Relaxed surfaces of AuAgPt4 (C2/m)

Miller indices refer to the conventional cell with roughly a = 8.9 Å, b = 4.0 Å, c = 32.8 Å, beta = 93.1°. A slab's termination, or an adsorbate's site, needn't be the most stable one. Unless it was free, the lattice is the bulk crystal's, which may come from another functional.

A (001) slab with C added as an adsorbate (18 Ag, 18 Au, 1 C and 72 Pt atoms), relaxed in r2SCAN with the first 96 atoms held:
109
Lattice="-5.9465 4.434 0 -5.9465 -4.434 0 0 0 46.0382" pbc="T T F"
Au -9.911 -1.456 6.174
Au -5.947 -1.456 6.174
Au -1.982 -1.456 6.174
Au -9.911 1.227 6.836
Au -5.947 1.227 6.836
Au -1.982 1.227 6.836
Au -7.929 -0.467 7.894
Au -3.964 -0.467 7.894
Au -5.947 3.967 7.894
Ag -5.947 -2.266 8.913
Ag -7.929 2.168 8.913
Ag -3.964 2.168 8.913
Ag -9.911 0.443 9.836
Ag -5.947 0.443 9.836
Ag -1.982 0.443 9.836
Ag -7.929 -1.307 10.734
Ag -3.964 -1.307 10.734
Ag -5.947 3.127 10.734
Pt -5.947 -3.072 11.739
Pt -7.929 1.362 11.739
Pt -3.964 1.362 11.739
Pt -9.911 -0.385 12.579
Pt -5.947 -0.385 12.579
Pt -1.982 -0.385 12.579
Pt -7.929 -2.145 13.449
Pt -3.964 -2.145 13.449
Pt -5.947 2.289 13.449
Pt -5.947 -3.931 14.354
Pt -7.929 0.503 14.354
Pt -3.964 0.503 14.354
Pt -9.911 -1.301 15.219
Pt -5.947 -1.301 15.219
Pt -1.982 -1.301 15.219
Pt -9.911 1.337 16.098
Pt -5.947 1.337 16.098
Pt -1.982 1.337 16.098
Pt -7.929 -0.456 16.963
Pt -3.964 -0.456 16.963
Pt -5.947 3.978 16.963
Pt -5.947 -2.245 17.835
Pt -7.929 2.189 17.835
Pt -3.964 2.189 17.835
Pt -9.911 0.404 18.712
Pt -5.947 0.404 18.712
Pt -1.982 0.404 18.712
Pt -7.929 -1.372 19.582
Pt -3.964 -1.372 19.582
Pt -5.947 3.062 19.582
Pt -5.947 -3.141 20.456
Pt -7.929 1.293 20.456
Pt -3.964 1.293 20.456
Pt -9.911 -0.476 21.33
Pt -5.947 -0.476 21.33
Pt -1.982 -0.476 21.33
Pt -7.929 -2.246 22.208
Pt -3.964 -2.246 22.208
Pt -5.947 2.188 22.208
Pt -5.947 -4.016 23.082
Pt -7.929 0.418 23.082
Pt -3.964 0.418 23.082
Pt -9.911 -1.35 23.956
Pt -5.947 -1.35 23.956
Pt -1.982 -1.35 23.956
Pt -9.911 1.308 24.826
Pt -5.947 1.308 24.826
Pt -1.982 1.308 24.826
Pt -7.929 -0.478 25.703
Pt -3.964 -0.478 25.703
Pt -5.947 3.956 25.703
Pt -5.947 -2.267 26.576
Pt -7.929 2.167 26.576
Pt -3.964 2.167 26.576
Pt -9.911 0.374 27.44
Pt -5.947 0.374 27.44
Pt -1.982 0.374 27.44
Pt -7.929 -1.422 28.319
Pt -3.964 -1.422 28.319
Pt -5.947 3.012 28.319
Pt -5.947 -3.225 29.184
Pt -7.929 1.209 29.184
Pt -3.964 1.209 29.184
Pt -9.911 -0.577 30.089
Pt -5.947 -0.577 30.089
Pt -1.982 -0.577 30.089
Pt -7.929 -2.338 30.959
Pt -3.964 -2.338 30.959
Pt -5.947 2.096 30.959
Pt -5.947 -4.084 31.799
Pt -7.929 0.35 31.799
Pt -3.964 0.35 31.799
Ag -9.911 -1.416 32.804
Ag -5.947 -1.416 32.804
Ag -1.982 -1.416 32.804
Ag -9.911 1.269 33.702
Ag -5.947 1.269 33.702
Ag -1.982 1.269 33.702
Ag -3.964 -0.498 34.582
Ag -7.975 -0.431 34.654
Ag -5.901 4.003 34.654
Au -3.964 2.089 35.521
Au -5.929 -2.16 35.704
Au -7.947 2.274 35.705
Au -6.128 0.486 36.666
Au -1.8 0.486 36.665
Au -9.912 0.927 37.148
Au -8.079 -1.348 37.448
Au -5.796 3.086 37.448
Au -3.964 -0.862 37.451
C -9.911 -0.842 38.052

A (001) slab with C added as an adsorbate (18 Ag, 18 Au, 1 C and 72 Pt atoms), relaxed in r2SCAN with the first 96 atoms held:
109
Lattice="-5.9465 4.434 0 -5.9465 -4.434 0 0 0 46.0382" pbc="T T F"
Au -9.911 -1.456 6.174
Au -5.947 -1.456 6.174
Au -1.982 -1.456 6.174
Au -9.911 1.227 6.836
Au -5.947 1.227 6.836
Au -1.982 1.227 6.836
Au -7.929 -0.467 7.894
Au -3.964 -0.467 7.894
Au -5.947 3.967 7.894
Ag -5.947 -2.266 8.913
Ag -7.929 2.168 8.913
Ag -3.964 2.168 8.913
Ag -9.911 0.443 9.836
Ag -5.947 0.443 9.836
Ag -1.982 0.443 9.836
Ag -7.929 -1.307 10.734
Ag -3.964 -1.307 10.734
Ag -5.947 3.127 10.734
Pt -5.947 -3.072 11.739
Pt -7.929 1.362 11.739
Pt -3.964 1.362 11.739
Pt -9.911 -0.385 12.579
Pt -5.947 -0.385 12.579
Pt -1.982 -0.385 12.579
Pt -7.929 -2.145 13.449
Pt -3.964 -2.145 13.449
Pt -5.947 2.289 13.449
Pt -5.947 -3.931 14.354
Pt -7.929 0.503 14.354
Pt -3.964 0.503 14.354
Pt -9.911 -1.301 15.219
Pt -5.947 -1.301 15.219
Pt -1.982 -1.301 15.219
Pt -9.911 1.337 16.098
Pt -5.947 1.337 16.098
Pt -1.982 1.337 16.098
Pt -7.929 -0.456 16.963
Pt -3.964 -0.456 16.963
Pt -5.947 3.978 16.963
Pt -5.947 -2.245 17.835
Pt -7.929 2.189 17.835
Pt -3.964 2.189 17.835
Pt -9.911 0.404 18.712
Pt -5.947 0.404 18.712
Pt -1.982 0.404 18.712
Pt -7.929 -1.372 19.582
Pt -3.964 -1.372 19.582
Pt -5.947 3.062 19.582
Pt -5.947 -3.141 20.456
Pt -7.929 1.293 20.456
Pt -3.964 1.293 20.456
Pt -9.911 -0.476 21.33
Pt -5.947 -0.476 21.33
Pt -1.982 -0.476 21.33
Pt -7.929 -2.246 22.208
Pt -3.964 -2.246 22.208
Pt -5.947 2.188 22.208
Pt -5.947 -4.016 23.082
Pt -7.929 0.418 23.082
Pt -3.964 0.418 23.082
Pt -9.911 -1.35 23.956
Pt -5.947 -1.35 23.956
Pt -1.982 -1.35 23.956
Pt -9.911 1.308 24.826
Pt -5.947 1.308 24.826
Pt -1.982 1.308 24.826
Pt -7.929 -0.478 25.703
Pt -3.964 -0.478 25.703
Pt -5.947 3.956 25.703
Pt -5.947 -2.267 26.576
Pt -7.929 2.167 26.576
Pt -3.964 2.167 26.576
Pt -9.911 0.374 27.44
Pt -5.947 0.374 27.44
Pt -1.982 0.374 27.44
Pt -7.929 -1.422 28.319
Pt -3.964 -1.422 28.319
Pt -5.947 3.012 28.319
Pt -5.947 -3.225 29.184
Pt -7.929 1.209 29.184
Pt -3.964 1.209 29.184
Pt -9.911 -0.577 30.089
Pt -5.947 -0.577 30.089
Pt -1.982 -0.577 30.089
Pt -7.929 -2.338 30.959
Pt -3.964 -2.338 30.959
Pt -5.947 2.096 30.959
Pt -5.947 -4.084 31.799
Pt -7.929 0.35 31.799
Pt -3.964 0.35 31.799
Ag -9.911 -1.416 32.804
Ag -5.947 -1.416 32.804
Ag -1.982 -1.416 32.804
Ag -9.911 1.269 33.702
Ag -5.947 1.269 33.702
Ag -1.982 1.269 33.702
Ag -7.904 -0.44 34.642
Ag -3.989 -0.44 34.642
Ag -5.947 3.955 34.592
Au -5.947 -2.32 35.611
Au -7.941 2.229 35.661
Au -3.952 2.229 35.661
Au -9.798 0.439 36.723
Au -2.095 0.439 36.723
Au -5.947 0.662 36.822
Au -5.947 3.306 37.397
C -5.947 -1.255 37.474
Au -7.962 -1.372 37.578
Au -3.931 -1.372 37.578

A (001) slab (18 Ag, 18 Au and 72 Pt atoms), relaxed in r2SCAN with the first 96 atoms held:
108
Lattice="-5.9465 4.434 0 -5.9465 -4.434 0 0 0 46.0382" pbc="T T F"
Au -9.911 -1.456 6.174
Au -5.947 -1.456 6.174
Au -1.982 -1.456 6.174
Au -9.911 1.227 6.836
Au -5.947 1.227 6.836
Au -1.982 1.227 6.836
Au -7.929 -0.467 7.894
Au -3.964 -0.467 7.894
Au -5.947 3.967 7.894
Ag -5.947 -2.266 8.913
Ag -7.929 2.168 8.913
Ag -3.964 2.168 8.913
Ag -9.911 0.443 9.836
Ag -5.947 0.443 9.836
Ag -1.982 0.443 9.836
Ag -7.929 -1.307 10.734
Ag -3.964 -1.307 10.734
Ag -5.947 3.127 10.734
Pt -5.947 -3.072 11.739
Pt -7.929 1.362 11.739
Pt -3.964 1.362 11.739
Pt -9.911 -0.385 12.579
Pt -5.947 -0.385 12.579
Pt -1.982 -0.385 12.579
Pt -7.929 -2.145 13.449
Pt -3.964 -2.145 13.449
Pt -5.947 2.289 13.449
Pt -5.947 -3.931 14.354
Pt -7.929 0.503 14.354
Pt -3.964 0.503 14.354
Pt -9.911 -1.301 15.219
Pt -5.947 -1.301 15.219
Pt -1.982 -1.301 15.219
Pt -9.911 1.337 16.098
Pt -5.947 1.337 16.098
Pt -1.982 1.337 16.098
Pt -7.929 -0.456 16.963
Pt -3.964 -0.456 16.963
Pt -5.947 3.978 16.963
Pt -5.947 -2.245 17.835
Pt -7.929 2.189 17.835
Pt -3.964 2.189 17.835
Pt -9.911 0.404 18.712
Pt -5.947 0.404 18.712
Pt -1.982 0.404 18.712
Pt -7.929 -1.372 19.582
Pt -3.964 -1.372 19.582
Pt -5.947 3.062 19.582
Pt -5.947 -3.141 20.456
Pt -7.929 1.293 20.456
Pt -3.964 1.293 20.456
Pt -9.911 -0.476 21.33
Pt -5.947 -0.476 21.33
Pt -1.982 -0.476 21.33
Pt -7.929 -2.246 22.208
Pt -3.964 -2.246 22.208
Pt -5.947 2.188 22.208
Pt -5.947 -4.016 23.082
Pt -7.929 0.418 23.082
Pt -3.964 0.418 23.082
Pt -9.911 -1.35 23.956
Pt -5.947 -1.35 23.956
Pt -1.982 -1.35 23.956
Pt -9.911 1.308 24.826
Pt -5.947 1.308 24.826
Pt -1.982 1.308 24.826
Pt -7.929 -0.478 25.703
Pt -3.964 -0.478 25.703
Pt -5.947 3.956 25.703
Pt -5.947 -2.267 26.576
Pt -7.929 2.167 26.576
Pt -3.964 2.167 26.576
Pt -9.911 0.374 27.44
Pt -5.947 0.374 27.44
Pt -1.982 0.374 27.44
Pt -7.929 -1.422 28.319
Pt -3.964 -1.422 28.319
Pt -5.947 3.012 28.319
Pt -5.947 -3.225 29.184
Pt -7.929 1.209 29.184
Pt -3.964 1.209 29.184
Pt -9.911 -0.577 30.089
Pt -5.947 -0.577 30.089
Pt -1.982 -0.577 30.089
Pt -7.929 -2.338 30.959
Pt -3.964 -2.338 30.959
Pt -5.947 2.096 30.959
Pt -5.947 -4.084 31.799
Pt -7.929 0.35 31.799
Pt -3.964 0.35 31.799
Ag -9.911 -1.416 32.804
Ag -5.947 -1.416 32.804
Ag -1.982 -1.416 32.804
Ag -9.911 1.269 33.702
Ag -5.947 1.269 33.702
Ag -1.982 1.269 33.702
Ag -7.93 -0.453 34.623
Ag -3.964 -0.455 34.621
Ag -5.945 3.981 34.623
Au -5.947 -2.25 35.645
Au -7.929 2.184 35.645
Au -3.964 2.178 35.643
Au -9.911 0.491 36.712
Au -5.952 0.484 36.707
Au -1.977 0.484 36.707
Au -7.935 -1.268 37.37
Au -3.964 -1.26 37.37
Au -5.94 3.166 37.37

A (001) slab with CH3 added as an adsorbate (18 Ag, 18 Au, 1 C, 3 H and 72 Pt atoms), relaxed in r2SCAN with the first 96 atoms held:
112
Lattice="-5.9465 4.434 0 -5.9465 -4.434 0 0 0 46.0382" pbc="T T F"
Au -9.911 -1.456 6.174
Au -5.947 -1.456 6.174
Au -1.982 -1.456 6.174
Au -9.911 1.227 6.836
Au -5.947 1.227 6.836
Au -1.982 1.227 6.836
Au -7.929 -0.467 7.894
Au -3.964 -0.467 7.894
Au -5.947 3.967 7.894
Ag -5.947 -2.266 8.913
Ag -7.929 2.168 8.913
Ag -3.964 2.168 8.913
Ag -9.911 0.443 9.836
Ag -5.947 0.443 9.836
Ag -1.982 0.443 9.836
Ag -7.929 -1.307 10.734
Ag -3.964 -1.307 10.734
Ag -5.947 3.127 10.734
Pt -5.947 -3.072 11.739
Pt -7.929 1.362 11.739
Pt -3.964 1.362 11.739
Pt -9.911 -0.385 12.579
Pt -5.947 -0.385 12.579
Pt -1.982 -0.385 12.579
Pt -7.929 -2.145 13.449
Pt -3.964 -2.145 13.449
Pt -5.947 2.289 13.449
Pt -5.947 -3.931 14.354
Pt -7.929 0.503 14.354
Pt -3.964 0.503 14.354
Pt -9.911 -1.301 15.219
Pt -5.947 -1.301 15.219
Pt -1.982 -1.301 15.219
Pt -9.911 1.337 16.098
Pt -5.947 1.337 16.098
Pt -1.982 1.337 16.098
Pt -7.929 -0.456 16.963
Pt -3.964 -0.456 16.963
Pt -5.947 3.978 16.963
Pt -5.947 -2.245 17.835
Pt -7.929 2.189 17.835
Pt -3.964 2.189 17.835
Pt -9.911 0.404 18.712
Pt -5.947 0.404 18.712
Pt -1.982 0.404 18.712
Pt -7.929 -1.372 19.582
Pt -3.964 -1.372 19.582
Pt -5.947 3.062 19.582
Pt -5.947 -3.141 20.456
Pt -7.929 1.293 20.456
Pt -3.964 1.293 20.456
Pt -9.911 -0.476 21.33
Pt -5.947 -0.476 21.33
Pt -1.982 -0.476 21.33
Pt -7.929 -2.246 22.208
Pt -3.964 -2.246 22.208
Pt -5.947 2.188 22.208
Pt -5.947 -4.016 23.082
Pt -7.929 0.418 23.082
Pt -3.964 0.418 23.082
Pt -9.911 -1.35 23.956
Pt -5.947 -1.35 23.956
Pt -1.982 -1.35 23.956
Pt -9.911 1.308 24.826
Pt -5.947 1.308 24.826
Pt -1.982 1.308 24.826
Pt -7.929 -0.478 25.703
Pt -3.964 -0.478 25.703
Pt -5.947 3.956 25.703
Pt -5.947 -2.267 26.576
Pt -7.929 2.167 26.576
Pt -3.964 2.167 26.576
Pt -9.911 0.374 27.44
Pt -5.947 0.374 27.44
Pt -1.982 0.374 27.44
Pt -7.929 -1.422 28.319
Pt -3.964 -1.422 28.319
Pt -5.947 3.012 28.319
Pt -5.947 -3.225 29.184
Pt -7.929 1.209 29.184
Pt -3.964 1.209 29.184
Pt -9.911 -0.577 30.089
Pt -5.947 -0.577 30.089
Pt -1.982 -0.577 30.089
Pt -7.929 -2.338 30.959
Pt -3.964 -2.338 30.959
Pt -5.947 2.096 30.959
Pt -5.947 -4.084 31.799
Pt -7.929 0.35 31.799
Pt -3.964 0.35 31.799
Ag -9.911 -1.416 32.804
Ag -5.947 -1.416 32.804
Ag -1.982 -1.416 32.804
Ag -9.911 1.269 33.702
Ag -5.947 1.269 33.702
Ag -1.982 1.269 33.702
Ag -7.93 -0.473 34.647
Ag -3.972 -0.452 34.619
Ag -5.938 3.981 34.62
Au -7.929 2.173 35.617
Au -5.991 -2.228 35.668
Au -3.917 2.205 35.672
Au -9.942 0.489 36.646
Au -5.917 0.487 36.642
Au -1.979 0.51 36.687
Au -3.937 -1.269 37.348
Au -5.971 3.162 37.349
Au -7.933 -1.233 37.575
C -7.885 -0.548 39.537
H -7.967 0.537 39.547
H -8.729 -1.008 40.048
H -6.939 -0.871 39.966
